Crystal record: K5Sr2P3 (I4/mmm)

This crystal was modelled from K5Ca2P3 (I4/mmm; itself a randomly generated crystal) by replacing Ca by Sr.

Method
PBE: plane-wave DFT (VASP), gave the structure
MACE-MPA-0+D3(BJ): machine-learned potential, relaxed for itself
r2SCAN: meta-GGA DFT (VASP), relaxed for itself

Computing times, on virtual CPUs of a shared server
Method | k-points | One run
PBE (VASP) | 5×5×5 | 3.1 min on 1 CPU
r2SCAN (VASP) | 5×5×5 | 2.3 min on 4 CPUs
MACE-MPA-0+D3(BJ) | n/a | under 1 s on 1 CPU
One run is the wall time to compute the 10-atom cell from scratch, at fixed geometry with those k-points, plus any analysis of its bands, orbitals and charges, which differs between methods.

A machine-learned potential finds that this structure, once disturbed, distorts and gains at least 12 meV per atom. The formation energy's elemental references include orthorhombic P.

Structure
data_K5Sr2P3
_symmetry_space_group_name_H-M 'I4/mmm'
_symmetry_Int_Tables_number 139
_cell_length_a 5.344
_cell_length_b 5.344
_cell_length_c 24.088
_cell_angle_alpha 90
_cell_angle_beta 90
_cell_angle_gamma 90
loop_
_atom_site_label
_atom_site_fract_x
_atom_site_fract_y
_atom_site_fract_z
P1 0 0 0
P2 0 0 0.3152
K1 0 0.5 0.0946
K2 0 0 0.5
Sr1 0 0.5 0.25

Properties
Property | PBE | MACE-MPA-0+D3(BJ) | r2SCAN
Band gap (eV) | 0.43 | n/a | 0.88
Formation energy (eV/atom) | −0.497 | −0.538 | n/a
Volume per atom (Å³) | 34.39 | 31.21 | 33.59
Bulk modulus (GPa) | 20 | 25 | 22
Harmonic-mean electron mass (m_e) | 0.182 | n/a | n/a
Harmonic-mean hole mass (m_e) | 0.63 | n/a | n/a
Shear modulus (GPa) | 12 | 15 | 13
Debye temperature from elasticity (K) | 232 | 259 | 248

In PBE the gap is direct; the valence edge is mainly P p; the conduction edge is mainly P s and K s.

Stability
At 0 K, PBE finds no imaginary vibration at the zone centre.